Relaxed structures: amorphous SiO2/HfO2 with an oxide layer of 75% Ho and 25% Y

Each slab has the added oxide between SiO2 below and HfO2 above. Learned potentials melted, quenched and relaxed it. DFT then relaxed only its middle, for up to 12 steps.

A slab (Hf24Ho6O108Si24Y2), relaxed in r2SCAN:
164
Lattice="10.5 0 0 0 10.5 0 0 0 29" pbc="T T F"
O 6.974 1.133 5.131
O 4.211 0.313 5.312
O 9.504 0.503 5.322
O 8.792 3.213 5.321
O 1.548 0.157 5.356
Si 8.408 1.641 5.72
O 10.424 8.464 5.849
Si 5.689 0.572 5.982
Si 2.854 0.858 6.028
O 9.564 5.928 5.97
Si 0.152 10.073 6.015
O 3.076 2.492 6.103
O 7.142 5.053 6.248
Si 8.686 4.574 6.267
O 6.045 9.573 6.476
Si 9.586 7.378 6.747
O 8.088 7.968 6.846
O 4.683 4.481 6.865
O 5.433 1.809 7.019
Si 4.251 2.934 7.164
Si 5.97 5.375 7.312
O 8.391 1.663 7.355
O 5.741 6.997 7.391
Si 6.633 8.383 7.389
O 2.651 0.529 7.638
O 0.504 2.255 7.693
O 0.215 10.229 7.651
O 9.149 4.119 7.761
Si 9.465 2.589 8.157
Si 1.196 0.878 8.272
O 10.138 7.206 8.28
O 3.826 2.789 8.704
O 6.43 4.784 8.748
O 6.766 9.087 8.831
Si 0.537 7.579 9.645
O 1.794 8.644 9.6
O 0.958 0.713 9.834
O 9.426 2.276 9.777
O 1.675 3.734 9.816
O 4.367 9.071 9.95
Si 3.26 3.483 10.026
O 1.251 6.192 10.011
Si 5.712 5.336 10.108
Si 5.898 8.617 10.134
O 4.104 4.917 10.241
O 5.901 6.953 10.353
Si 2.937 8.977 10.745
Si 10.25 1.27 10.789
Si 1.038 4.834 10.843
O 10.17 8.062 10.948
O 3.397 2.409 11.233
O 6.328 4.407 11.247
O 9.976 4.677 11.237
O 9.119 0.225 11.34
O 6.575 9.492 11.322
O 2.754 10.389 11.554
O 3.043 7.841 11.86
O 0.787 1.734 12.004
Si 2.406 1.384 12.059
O 1.946 4.744 12.159
Si 7.918 9.963 12.161
Si 9.997 8.059 12.593
Ho 3.446 6.043 12.742
O 8.379 8.48 12.733
Si 6.586 4.697 12.806
Si 9.563 5.09 12.765
O 7.99 5.474 12.828
O 10.252 6.539 13.112
O 7.402 0.345 13.38
O 5.6 5.87 13.415
O 3.046 1.528 13.579
O 6.38 3.327 13.631
O 0.217 9.094 13.576
O 9.826 3.922 13.789
Y 5.42 0.923 13.89
O 5.022 9.382 14.429
Ho 6.533 7.739 14.54
O 2.697 6.5 14.732
O 3.917 4.221 15.209
Hf 2.719 2.402 15.427
O 1.497 4.104 15.559
Ho 6.13 4.04 15.711
Si 2.713 5.202 15.694
Ho 3.346 8.512 15.665
Ho 10.13 9.361 15.677
O 4.757 1.793 15.837
O 7.848 5.506 15.81
O 8.27 8.19 15.761
O 1.195 1.255 15.937
Y 9.597 4.002 15.854
O 5.02 7.203 16.041
O 1.255 8.186 16.234
O 7.669 2.755 16.585
O 2.834 5.591 17.284
O 10.138 5.601 17.337
Hf 8.301 6.78 17.326
O 3.119 0.034 17.545
O 9.825 0.263 17.601
O 2.893 2.607 17.585
O 5.874 5.037 17.585
O 6.526 0.448 17.785
O 10.062 2.853 17.806
Hf 4.666 1.312 17.942
Hf 1.147 6.994 17.949
O 3.134 7.945 17.906
O 9.848 8.081 17.853
Hf 1.157 1.462 18.007
O 6.615 7.835 18.016
Hf 8.278 1.555 18.088
Hf 4.857 6.803 18.086
O 8.213 5.385 19.05
Ho 2.958 4.189 19.215
Hf 10.009 4.308 19.277
Hf 3.026 9.406 19.323
O 1.232 0.044 19.406
O 5 2.802 19.362
Hf 6.437 4.359 19.391
O 1.144 5.435 19.384
Hf 6.565 9.41 19.361
Hf 9.873 9.423 19.372
O 4.71 0.083 19.559
O 8.244 0.147 19.628
O 1.184 2.793 19.73
O 8.12 2.873 19.669
O 4.745 5.477 19.7
O 1.222 8.076 19.711
O 4.786 8.116 19.784
O 8.26 8.165 19.879
O 2.982 3.978 21.436
O 6.493 3.975 21.439
O 9.989 3.977 21.439
O 2.985 9.225 21.431
O 6.493 9.225 21.433
O 9.988 9.226 21.432
O 2.984 1.448 21.631
O 6.489 1.448 21.628
O 9.986 1.449 21.633
O 2.987 6.697 21.631
O 6.486 6.696 21.627
O 9.985 6.697 21.631
Hf 1.235 2.564 21.922
Hf 4.736 2.562 21.915
Hf 8.238 2.566 21.92
Hf 1.235 7.811 21.913
Hf 4.737 7.812 21.916
Hf 8.236 7.814 21.914
Hf 2.985 5.226 23.023
Hf 6.486 5.228 23.022
Hf 9.985 5.227 23.025
Hf 2.985 10.473 23.018
Hf 6.488 10.477 23.018
Hf 9.986 10.474 23.019
O 1.235 1.119 23.448
O 4.737 1.121 23.44
O 8.236 1.123 23.447
O 1.238 3.93 23.398
O 4.733 3.931 23.387
O 8.241 3.931 23.397
O 1.235 6.373 23.446
O 4.737 6.374 23.448
O 8.232 6.375 23.445
O 1.238 9.177 23.388
O 4.737 9.18 23.386
O 8.239 9.18 23.389

A slab (Hf24Ho6O108Si24Y2), relaxed in r2SCAN:
164
Lattice="10.5 0 0 0 10.5 0 0 0 29" pbc="T T F"
O 3.003 5.303 5.132
O 2.218 7.992 5.165
O 0.328 6.162 5.365
O 0.389 10.054 5.402
O 3.007 0.001 5.694
O 3.948 2.685 5.685
Si 1.937 6.441 5.67
O 8.006 0.011 5.823
O 5.602 4.932 5.912
O 9.13 8.247 5.891
Si 1.809 9.397 5.927
Si 4.059 4.326 5.978
O 8.254 5.712 6.129
Si 9.542 6.713 6.243
Si 9.46 9.825 6.186
Si 3.913 1.186 6.404
O 5.473 0.71 6.56
Si 6.841 5.403 6.909
Si 6.946 0.243 7.066
O 2.064 6.485 7.295
O 3.537 4.511 7.458
O 1.465 8.93 7.49
O 6.519 6.773 7.732
O 9.767 10.467 7.676
O 3.166 1.264 7.85
O 10.076 6.903 7.769
O 6.835 9.361 7.936
O 7.665 1.368 8.017
O 7.048 4.171 7.964
Si 1.074 7.456 8.13
Si 9.141 1.09 8.692
Si 6.793 7.977 8.791
O 10.055 2.446 8.928
Si 2.995 4.402 8.994
O 1.322 4.484 9.148
Si 3.115 1.394 9.471
Si 7.444 4.38 9.561
O 3.383 3 9.713
Si 10.444 3.804 9.687
O 9.087 4.718 9.71
O 1.332 7.441 9.689
O 5.395 7.863 9.709
O 3.773 5.598 9.791
O 8.047 7.831 9.782
O 1.605 1.035 10.004
O 4.118 0.391 10.188
O 9.437 0.554 10.204
O 6.426 5.507 10.159
Si 5.071 6.355 10.422
O 7.177 3.086 10.46
Si 0.268 1.274 10.871
O 0.275 2.99 11.129
Si 1.064 7.517 11.295
Si 8.448 7.974 11.393
O 10.078 8.159 11.472
Y 4.361 9.27 11.487
O 4.735 6.871 11.904
O 2.334 8.35 11.918
O 1.215 6.056 12.01
O 7.617 9.197 12.003
Si 7.226 2.867 12.096
O 8.087 6.598 12.171
O 0.363 0.476 12.278
O 8.528 2.047 12.444
O 5.827 2.076 12.441
O 7.168 4.289 12.923
Ho 0.825 4.087 13.073
Ho 3.047 6.606 13.331
Y 8.566 0.072 13.425
Si 8.086 5.561 13.42
O 4.713 10.293 13.362
O 2.006 2.1 13.505
Si 1.056 0.824 13.738
Si 5.506 1.154 13.74
O 2.865 4.554 13.656
O 9.588 5.073 13.78
O 1.65 9.991 14.422
O 6.902 1.016 14.568
O 10.23 1.259 14.588
O 9.355 8.957 14.664
O 7.593 6.145 14.849
O 4.572 1.907 14.858
Hf 3.001 3.27 15.19
O 1.618 6.827 15.223
O 4.186 7.177 15.2
O 0.923 3.875 15.484
Ho 3.451 10.476 15.707
Hf 0.318 8.855 15.879
Ho 6.344 7.551 15.971
Ho 9.849 5.356 16.071
O 2.107 1.75 16.212
Ho 6.703 2.711 16.207
O 4.476 4.156 16.201
Si 2.883 7.247 16.195
O 5.346 9.514 16.187
O 8.817 3.279 16.279
Hf 0.076 2.137 16.413
O 2.463 8.745 16.637
O 10.149 7.382 17.059
O 10.488 10.475 17.065
O 7.019 1.117 17.64
O 6.214 6.135 17.57
O 3.243 6.478 17.606
O 3.934 0.572 17.754
O 7.099 8.535 17.851
Hf 5.735 10.068 18.035
Hf 4.647 4.799 18.101
O 10.363 5.076 18.228
O 6.107 3.446 18.261
O 0.071 2.183 18.429
O 3.233 3.523 18.8
Hf 10.345 7.156 19.135
Hf 10.422 10.45 19.114
O 1.445 8.685 19.206
Hf 3.399 1.675 19.31
Hf 6.718 7.18 19.254
O 4.902 8.592 19.255
O 9.363 8.855 19.282
Hf 7.163 2.16 19.438
Hf 3.082 7.619 19.419
Hf 10.31 3.722 19.618
O 5.315 1.03 19.849
O 8.459 3.616 19.79
O 4.997 6.023 19.829
O 8.526 6.362 19.814
O 1.704 0.803 19.895
O 8.674 0.842 19.883
O 1.636 6.164 19.904
O 3.38 2.153 21.506
O 6.877 2.154 21.503
O 10.378 2.155 21.503
O 3.38 7.401 21.49
O 6.883 7.404 21.489
O 10.387 7.402 21.487
O 3.383 4.872 21.689
O 6.882 4.875 21.682
O 10.382 4.874 21.687
O 3.381 10.126 21.694
O 6.88 10.128 21.698
O 10.383 10.128 21.691
Hf 1.632 0.742 21.985
Hf 5.131 0.743 21.99
Hf 8.632 0.743 21.987
Hf 1.633 5.989 21.97
Hf 5.132 5.99 21.968
Hf 8.632 5.992 21.968
Hf 3.382 3.407 23.088
Hf 6.881 3.41 23.083
Hf 10.38 3.408 23.085
Hf 3.381 8.65 23.078
Hf 6.882 8.652 23.079
Hf 10.383 8.651 23.075
O 1.631 7.353 23.445
O 5.135 7.358 23.441
O 8.634 7.359 23.441
O 1.627 2.108 23.46
O 5.133 2.111 23.463
O 8.629 2.114 23.459
O 1.632 4.551 23.503
O 5.133 4.556 23.504
O 8.629 4.557 23.502
O 1.632 9.795 23.507
O 5.128 9.799 23.512
O 8.635 9.8 23.508

A slab (Hf24Ho6O108Si24Y2), relaxed in r2SCAN:
164
Lattice="10.5 0 0 0 10.5 0 0 0 29" pbc="T T F"
O 5.545 3.432 5.417
O 0.218 3.483 5.412
O 0.972 0.906 5.548
O 7.656 1.917 5.486
O 2.867 2.865 5.45
O 0.403 8.743 5.606
O 8.999 10.304 5.605
O 10.279 6.094 5.723
O 8.203 4.44 5.821
Si 1.363 2.436 5.939
Si 7.058 3.302 6.033
O 2.228 7.192 6.135
Si 0.024 10.211 6.127
Si 9.795 4.607 6.173
Si 4.264 2.882 6.296
Si 0.621 7.326 6.346
O 6.435 10.212 6.346
Si 7.805 0.562 6.35
O 4.045 9.175 6.596
O 4.459 1.349 6.825
Si 3.308 7.849 7.144
Si 5.028 10.358 7.129
O 4.31 6.599 7.434
O 1.403 2.57 7.56
O 6.815 3.069 7.604
O 4.238 3.925 7.554
O 10.083 4.404 7.784
O 0.079 10.281 7.764
O 8.265 0.832 7.895
O 0.199 7.421 7.93
O 2.075 5.135 7.965
Si 3.682 5.298 8.187
Si 1.043 3.939 8.36
O 2.537 8.238 8.533
O 5.268 10.115 8.708
Si 9.358 0.05 8.816
Si 6.871 3.217 9.227
Si 1.145 7.714 9.235
O 8.698 9.14 9.252
O 6.671 4.761 9.671
O 5.564 2.387 9.752
O 3.954 5.634 9.759
O 8.356 2.875 9.882
O 1.019 3.592 9.874
O 9.886 0.819 10.095
O 1.261 6.33 10.106
O 7.731 6.976 10.323
Si 5.193 9.729 10.278
O 4.433 8.299 10.453
O 0.686 8.723 10.474
Si 7.97 8.542 10.553
Si 4.281 6.751 10.916
O 6.677 9.436 10.87
Si 9.289 2.05 10.952
Si 7.01 5.664 10.962
O 4.59 0.461 11.144
Si 4.682 2.116 11.131
O 3.043 2.524 11.203
Si 1.565 3.185 11.316
O 5.629 6.235 11.644
Si 1.576 6.111 11.691
O 0.186 2.43 11.815
O 8.918 8.648 11.881
O 3.046 6.737 11.977
Si 0.056 8.51 11.998
O 8.254 1.609 12.087
O 7.874 4.96 12.133
O 5.489 2.931 12.24
O 1.616 4.571 12.166
O 0.39 6.944 12.453
O 0.365 9.44 13.245
Hf 7.288 3.081 13.337
Ho 9.173 0.559 13.901
Ho 8.504 6.152 14.088
O 6.436 1.604 14.317
O 9.031 2.64 14.372
O 7.069 4.552 14.707
O 10.276 4.972 14.913
O 6.926 7.407 14.883
O 0.418 0.746 15.141
Ho 0.369 2.812 15.606
Y 5.42 5.81 15.569
O 9.71 7.288 15.584
Ho 0.552 9.086 15.588
Ho 5.866 9.234 15.618
O 8.132 10.392 15.614
O 4.24 3.822 15.749
O 4.318 7.681 15.704
Hf 5.324 2.163 15.826
O 4.29 0.512 15.863
O 1.615 7.108 16.047
Si 0.385 5.977 16.064
O 1.447 4.749 16.764
O 6.917 2.145 17.202
O 6.846 5.74 17.327
O 1.939 9.395 17.309
O 1.888 2.147 17.363
O 9.66 2.211 17.413
Hf 3.201 7.638 17.424
O 9.83 5.722 17.459
O 7.026 9.212 17.47
O 9.785 9.324 17.492
Hf 8.334 0.425 17.578
O 4.12 5.752 17.574
Ho 8.368 7.478 17.644
Hf 3.101 3.913 17.721
Y 8.233 3.987 17.675
O 4.462 9.271 17.664
Hf 3.193 0.48 17.836
O 4.382 2.24 17.765
O 1.622 7.301 18.842
Hf 0.487 2.164 19.05
Hf 5.641 5.76 19.085
Hf 0.542 9.183 19.067
O 6.947 0.5 19.187
Hf 5.82 2.204 19.176
Hf 0.494 5.626 19.163
Hf 5.804 9.154 19.163
O 1.667 0.452 19.287
O 1.67 3.963 19.255
O 6.821 3.961 19.269
O 6.863 7.414 19.32
O 9.625 0.488 19.448
O 4.305 4.03 19.518
O 9.614 3.963 19.503
O 4.324 7.491 19.486
O 9.669 7.487 19.526
O 4.371 0.47 19.559
O 0.239 2.225 21.192
O 5.489 2.224 21.19
O 0.241 5.726 21.193
O 5.491 5.726 21.192
O 0.24 9.224 21.191
O 5.491 9.224 21.192
O 2.962 2.223 21.386
O 8.212 2.222 21.386
O 2.962 5.721 21.387
O 8.213 5.722 21.387
O 2.963 9.22 21.387
O 8.212 9.222 21.387
Hf 4.075 0.472 21.674
Hf 9.326 0.472 21.674
Hf 4.076 3.971 21.675
Hf 9.327 3.971 21.675
Hf 4.077 7.471 21.677
Hf 9.326 7.473 21.676
Hf 1.49 2.22 22.775
Hf 6.739 2.22 22.776
Hf 1.49 5.72 22.778
Hf 6.741 5.72 22.777
Hf 1.491 9.219 22.777
Hf 6.74 9.22 22.776
O 0.194 0.474 23.149
O 5.444 0.475 23.148
O 0.194 3.974 23.149
O 5.445 3.974 23.147
O 2.636 0.47 23.198
O 7.886 0.47 23.198
O 2.636 3.97 23.201
O 7.886 3.97 23.2
O 0.194 7.476 23.151
O 2.635 7.468 23.2
O 5.444 7.474 23.151
O 7.885 7.47 23.199

A slab (Hf24Ho6O108Si24Y2), relaxed in r2SCAN:
164
Lattice="10.5 0 0 0 10.5 0 0 0 29" pbc="T T F"
O 1.528 5.65 5.158
O 10.086 7.745 5.258
O 7.409 8.107 5.346
O 4.692 8.739 5.299
O 2.846 0.21 5.407
O 0.362 1.265 5.433
O 2.357 2.89 5.36
O 3.949 4.829 5.783
Si 0.961 7.053 5.84
O 2.122 8.178 5.778
O 8.904 10.155 5.827
Si 1.901 1.433 5.921
Si 2.369 4.428 5.913
Si 8.849 8.543 5.979
Si 3.306 9.261 6.005
O 8.444 2.309 6.059
O 6.804 4.389 6.072
Si 5.981 8.136 6.109
Si 9.491 1.085 6.279
Si 5.364 5.053 6.553
O 5.612 6.641 6.593
Si 8.04 3.655 6.882
O 9.398 4.539 7.134
O 1.598 4.3 7.369
O 0.579 6.617 7.357
O 6.166 9.104 7.417
O 1.927 1.31 7.554
O 8.875 8.168 7.553
O 3.611 9.394 7.605
O 9.86 1.13 7.866
Si 0.256 5.11 7.872
O 5.057 4.369 7.984
O 7.438 3.297 8.359
Si 4.966 9.235 8.496
Si 0.757 1.27 8.671
Si 6.065 3.773 9.092
Si 8.737 8.314 9.207
O 4.775 7.805 9.265
O 1.007 10.311 9.339
O 0.121 5.132 9.434
O 2.184 7.888 9.508
O 5.421 10.346 9.566
O 3.222 5.483 9.65
O 0.927 2.392 9.77
O 5.183 2.597 9.818
O 7.843 7.071 9.788
O 7.959 9.692 9.752
Si 3.494 7.02 9.882
O 10.146 8.264 10.046
Si 1.137 8.944 10.114
O 6.535 4.833 10.209
Ho 1.662 4.251 10.432
Si 6.632 10.011 10.632
Si 7.596 5.872 10.85
Si 4.898 1.758 11.147
O 3.563 0.855 11.28
O 3.793 7.113 11.542
O 6.347 0.941 11.577
O 8.914 5.318 11.55
O 1.793 9.261 11.592
O 6.3 8.891 11.67
O 1.347 6.015 12.063
O 6.763 6.206 12.315
Si 2.606 10.475 12.333
O 4.884 2.746 12.454
O 3.38 4.606 12.495
Si 2.865 6.167 12.531
O 1.416 0.913 12.908
Ho 9.929 6.56 12.96
O 9.119 8.482 13.105
O 7.345 3.415 13.21
Y 5.29 7.959 13.194
Si 7.085 5.009 13.47
O 3.675 9.842 13.457
Hf 6.382 1.833 13.727
Si 4.274 3.901 13.742
O 3.276 6.909 13.904
O 5.525 5.009 14.063
O 8.337 5.51 14.356
Si 8.566 9.129 14.434
O 6.901 9.206 14.537
O 9.062 0.166 14.646
Hf 0.552 0.986 14.71
O 4.791 2.617 14.737
O 3.203 4.431 14.955
O 0.414 6.354 15.038
O 9.747 2.587 15.227
O 1.056 9.488 15.172
O 2.385 1.388 15.276
O 6.895 1.548 15.552
O 5.309 7.401 15.582
Y 3.205 9.873 15.712
Ho 9.848 4.662 15.83
Hf 3.699 6.26 15.809
O 8.932 8.272 15.806
Hf 0.505 7.941 16.281
Hf 8.58 1.338 16.495
Ho 3.298 2.834 16.525
O 2.597 7.744 16.502
Hf 6.573 8.658 16.543
O 0.047 0.86 16.9
O 1.356 3.857 17.067
O 5.053 9.765 17.119
O 4.26 5.091 17.411
O 7.897 10.101 17.438
O 8.689 5.279 17.481
O 2.792 0.807 17.648
O 0.582 9.087 18.022
O 0.788 6.326 18.179
O 8.188 2.311 18.273
O 7.105 7.676 18.3
Hf 1.058 0.505 18.552
O 4.554 2.56 18.579
Hf 0.99 4.462 18.846
Ho 4.466 0.362 19.021
Hf 8.147 6.067 19.119
O 0.427 2.41 19.217
Hf 4.632 4.382 19.16
Hf 8.102 9.305 19.238
Ho 1.066 7.855 19.642
O 9.348 7.699 19.667
O 9.622 0.148 19.828
O 2.741 4.747 19.831
O 6.452 4.984 19.797
Hf 9.078 2.34 19.899
O 9.601 4.542 19.894
O 2.565 9.937 19.86
O 6.397 10.093 19.904
O 1.018 1.088 21.509
O 4.519 1.087 21.511
O 8.021 1.089 21.51
O 1.021 6.336 21.508
O 4.52 6.337 21.506
O 8.019 6.339 21.508
O 1.024 3.811 21.704
O 4.522 3.81 21.705
O 8.021 3.812 21.704
O 1.026 9.062 21.706
O 4.522 9.06 21.706
O 8.022 9.062 21.705
Hf 2.772 4.925 21.992
Hf 6.272 4.926 21.992
Hf 9.773 4.925 21.991
Hf 2.774 10.175 21.996
Hf 6.272 10.176 21.995
Hf 9.774 10.175 21.993
Hf 1.022 2.339 23.093
Hf 4.522 2.34 23.095
Hf 8.022 2.34 23.093
Hf 1.023 7.589 23.092
Hf 4.522 7.588 23.093
Hf 8.021 7.59 23.092
O 2.77 1.047 23.465
O 6.272 1.047 23.465
O 9.772 1.043 23.465
O 2.772 3.488 23.522
O 6.273 3.487 23.519
O 9.772 3.485 23.516
O 2.774 6.296 23.462
O 6.27 6.296 23.462
O 9.771 6.293 23.463
O 2.773 8.737 23.524
O 6.272 8.737 23.521
O 9.773 8.733 23.516

A slab (Hf24Ho6O108Si24Y2), relaxed in r2SCAN:
164
Lattice="10.5 0 0 0 10.5 0 0 0 29" pbc="T T F"
O 2.196 9.582 5.211
O 3.457 1.497 5.35
O 4.907 9.695 5.369
O 2.229 6.995 5.496
O 3.56 4.339 5.593
O 10.252 8.343 5.726
Si 3.481 10.419 5.781
Si 1.383 8.343 5.93
O 7.583 8.795 5.981
Si 3.714 2.834 6.28
Si 2.72 5.62 6.26
Si 6.082 9.27 6.446
O 10.402 2.577 6.491
O 9.355 0.16 6.566
O 1.267 4.969 6.58
Si 9.071 9.065 6.637
O 5.261 2.635 6.8
O 6.335 0.138 7.261
Si 9.438 1.567 7.347
Si 0.986 3.529 7.255
O 5.471 8.047 7.31
O 2.467 2.821 7.377
O 3.37 10.364 7.422
O 7.912 2.169 7.5
O 3.667 6.087 7.506
O 1.453 8.596 7.536
Si 6.341 1.71 7.616
O 9.073 8.654 8.226
Si 4.519 7.212 8.319
Si 2.511 9.425 8.44
O 0.241 3.894 8.628
O 10.253 1.353 8.741
O 9.43 6.233 8.966
O 3.45 8.221 9.03
O 5.8 1.73 9.128
O 5.412 6.54 9.476
Si 9.113 7.736 9.492
Si 10.294 5.064 9.708
O 1.791 10.111 9.708
O 7.711 7.687 10.25
O 1.052 5.854 10.386
O 10.226 8.43 10.408
Ho 0.309 2.131 10.608
Si 5.656 1.462 10.698
Si 6.413 6.868 10.708
O 9.688 4.083 10.844
Si 0.958 9.344 10.904
O 6.303 0.041 11.146
O 4.085 1.385 11.132
O 6.371 2.778 11.334
O 6.841 5.431 11.328
O 1.883 8.193 11.604
O 0.408 0.069 11.784
Si 1.224 6.679 11.789
O 5.723 7.87 11.79
O 2.439 3.085 11.993
Si 6.113 4.181 12.104
Si 6.013 9.486 12.379
Si 3.379 1.798 12.533
O 4.608 4.514 12.505
O 2.538 5.938 12.483
O 10.111 2.099 12.731
O 10.435 6.775 12.723
O 4.534 9.655 13.007
Si 2.388 4.375 13.052
O 2.235 0.814 13.169
Y 9.229 4.141 13.178
Si 0.574 0.977 13.461
O 6.882 4.008 13.544
O 0.845 4.388 13.496
Y 4.02 7.477 13.525
O 7.16 9.464 13.452
O 4.411 2.028 13.739
O 10.406 10.29 14.423
O 2.995 4.101 14.529
Ho 0.242 8.031 14.534
O 2.431 8.457 14.535
Hf 5.046 3.836 14.662
O 4.869 5.86 14.934
O 0.85 1.791 15.011
Ho 3.749 10.24 15.048
O 9.434 4.484 15.214
O 8.812 7.912 15.426
O 5.016 8.401 15.407
Ho 7.08 9.272 15.619
Ho 1.016 4.176 15.756
O 5.636 0.648 15.896
Si 10.427 0.723 15.967
O 0.759 6.475 16.037
O 8.9 1.251 16.16
O 5.143 3.495 16.555
Ho 8.849 6.094 16.574
Hf 4.746 6.762 16.696
O 6.741 7.12 16.974
O 0.236 9.939 16.977
O 3.393 0.253 17.186
O 7.651 4.22 17.236
O 3.017 5.512 17.237
Hf 4.954 1.668 17.421
O 0.478 2.08 17.375
O 3.393 8.096 17.599
Hf 8.881 2.64 17.694
O 10.222 4.487 17.718
O 3.011 2.726 17.844
Hf 1.659 7.056 17.789
O 6.918 9.498 17.887
O 6.904 2.05 18.298
O 10.164 7.295 18.328
Si 1.664 2.038 18.509
O 5.28 5.843 18.65
Hf 6.804 7.66 18.905
Hf 3.432 9.732 18.941
O 9.075 0.792 18.978
Hf 6.723 4.331 18.986
Hf 3.303 4.504 19.01
Hf 10.311 9.615 18.973
O 1.656 0.577 19.188
O 5.014 0.568 19.208
O 8.045 6.036 19.196
Hf 7.1 0.27 19.336
Hf 10.039 5.428 19.405
O 1.632 5.805 19.366
O 1.606 8.605 19.465
O 1.536 3.24 19.628
O 4.967 3.42 19.607
O 8.647 3.546 19.64
O 5.095 8.459 19.645
O 8.463 8.772 19.673
O 3.305 9.828 21.237
O 6.808 9.829 21.239
O 10.309 9.829 21.238
O 3.308 4.58 21.257
O 6.811 4.581 21.256
O 10.309 4.581 21.255
O 3.313 2.055 21.446
O 6.812 2.057 21.448
O 10.31 2.058 21.446
O 3.31 7.303 21.44
O 6.81 7.302 21.439
O 10.309 7.303 21.438
Hf 1.562 3.172 21.742
Hf 5.061 3.171 21.743
Hf 8.561 3.173 21.742
Hf 1.56 8.42 21.722
Hf 5.06 8.42 21.722
Hf 8.56 8.418 21.722
Hf 3.311 0.581 22.825
Hf 6.812 0.583 22.826
Hf 10.311 0.583 22.825
Hf 3.309 5.84 22.836
Hf 6.809 5.839 22.836
Hf 10.31 5.839 22.835
O 1.558 4.547 23.211
O 5.06 4.548 23.21
O 8.559 4.547 23.211
O 1.561 9.794 23.19
O 5.059 9.794 23.189
O 8.563 9.792 23.19
O 1.561 1.733 23.262
O 5.063 1.732 23.264
O 8.561 1.732 23.264
O 1.559 6.989 23.255
O 5.06 6.99 23.257
O 8.559 6.989 23.257

A slab (Hf24Ho6O108Si24Y2), relaxed in r2SCAN:
164
Lattice="10.5 0 0 0 10.5 0 0 0 29" pbc="T T F"
O 2.8 1.732 5.029
O 3.78 4.45 5.122
O 2.109 9.531 5.261
O 5.702 6.305 5.377
O 2.849 6.98 5.454
Si 3.501 2.99 5.811
Si 4.111 5.93 5.773
O 8.087 7.658 5.847
Si 2.239 0.499 5.96
Si 1.842 8.138 6.103
O 8.111 5.045 6.25
Si 7.133 6.383 6.249
O 0.204 7.961 6.16
O 4.866 2.257 6.301
O 0.777 1.049 6.386
O 9.102 10.183 6.365
Si 9.228 8.556 6.617
O 8.94 2.442 6.674
Si 9.775 1.052 6.974
O 2.535 3.349 7.076
O 3.264 0.193 7.241
Si 8.142 3.76 7.275
O 4.159 5.885 7.397
O 6.579 3.515 7.553
O 2.259 8.384 7.672
Si 5.511 2.351 7.776
O 6.653 6.576 7.792
O 4.837 8.443 7.805
Si 3.508 9.333 8.135
Si 5.133 6.892 8.24
O 8.918 8.432 8.207
O 6.283 1.079 8.421
O 9.939 0.973 8.594
Si 2.794 3.078 8.645
O 4.367 2.756 8.844
O 8.663 4.085 8.786
O 1.719 2.059 9.206
O 2.779 4.454 9.61
O 3.544 9.842 9.604
O 4.848 6.363 9.726
Si 0.282 1.633 9.819
Si 8.504 8.574 9.822
Si 6.925 0.831 9.895
O 7.998 10.155 9.929
Si 8.558 3.515 10.304
O 7.506 2.241 10.41
O 10.028 2.864 10.501
Si 3.9 5.274 10.483
O 7.171 7.839 10.572
O 9.727 8.057 10.693
O 5.673 0.492 10.939
Si 4.177 10.365 10.962
O 0.597 0.7 11.113
O 8.133 4.62 11.359
O 3.021 6.379 11.419
O 3.178 1.005 11.461
O 4.618 4.392 11.616
O 4.131 9.027 11.837
Si 1.773 0.729 12.22
Ho 9.731 6.531 12.24
Si 6.839 7.788 12.215
O 0.329 4.794 12.342
Si 3.873 7.515 12.277
O 5.374 6.96 12.475
Ho 2.206 4.529 12.92
Ho 6.534 4.624 12.914
O 6.881 9.238 12.855
O 1.726 9.799 12.916
O 7.716 6.654 12.978
O 1.763 1.947 13.348
Y 6.338 0.682 13.578
O 2.933 7.552 13.59
O 7.356 2.636 13.682
O 0.186 7.892 13.839
Si 1.654 8.538 13.935
O 4.191 0.863 13.957
O 3.588 3.516 14.406
Si 3.134 1.984 14.452
Ho 9.323 2.403 14.841
O 1.711 5.414 14.797
O 5.922 4.942 15.087
O 8.636 0.136 15.299
O 9.001 4.55 15.335
O 1.857 9.073 15.436
O 6.005 0.016 15.648
Ho 3.767 5.678 15.745
O 4.637 7.778 15.847
O 2.687 1.432 15.885
Y 10.125 8.842 15.989
O 0.516 2.912 16.189
Ho 3.882 9.898 16.166
Hf 0.474 5.017 16.335
Si 7.422 10.092 16.273
Hf 7.271 4.286 16.352
O 7.671 8.486 16.412
O 8.163 2.437 16.587
O 10.082 6.846 16.715
Hf 5.934 7.447 17.334
O 2.225 5.385 17.366
O 0.224 10.348 17.496
Hf 1.426 1.613 17.568
O 7.382 5.811 17.64
O 4.732 5.883 17.677
O 7.399 0.116 17.852
O 2.939 0.164 17.963
O 6.526 3.368 18.205
O 9.966 4.806 18.223
O 5.117 9.071 18.223
Hf 8.101 1.973 18.541
Hf 9.061 6.724 18.535
O 10.102 1.835 18.796
O 1.79 2.984 18.937
O 7.247 7.856 19.06
O 10.034 8.304 19.11
Hf 3.14 5.805 19.165
O 2.976 7.731 19.259
Hf 10.258 10.163 19.508
Hf 3.336 9.637 19.601
Hf 6.672 9.628 19.622
Hf 6.819 4.662 19.722
Hf 0.116 3.771 19.771
O 8.384 3.259 20.01
O 8.345 0.312 20.105
O 1.559 0.109 20.153
O 5.016 0.15 20.199
O 1.397 5.396 20.158
O 5.002 5.473 20.171
O 8.445 5.777 20.201
O 3.235 4.302 21.813
O 6.735 4.301 21.815
O 10.234 4.303 21.817
O 3.235 9.55 21.814
O 6.734 9.551 21.815
O 10.233 9.552 21.813
O 3.235 1.577 22.01
O 6.735 1.578 22.012
O 10.235 1.579 22.011
O 3.235 6.828 22.012
O 6.736 6.827 22.011
O 10.236 6.83 22.008
Hf 1.484 0.466 22.296
Hf 4.985 0.465 22.298
Hf 8.484 0.467 22.298
Hf 1.484 5.716 22.299
Hf 4.985 5.716 22.299
Hf 8.485 5.715 22.299
Hf 3.235 3.051 23.397
Hf 6.735 3.053 23.399
Hf 10.235 3.051 23.399
Hf 3.235 8.302 23.398
Hf 6.736 8.3 23.398
Hf 10.235 8.301 23.397
O 1.484 1.905 23.822
O 4.985 1.905 23.823
O 8.485 1.907 23.824
O 1.488 4.346 23.771
O 4.981 4.346 23.772
O 8.482 4.348 23.773
O 1.484 7.155 23.823
O 4.986 7.155 23.823
O 8.487 7.155 23.824
O 1.483 9.596 23.769
O 4.984 9.596 23.772
O 8.483 9.596 23.771
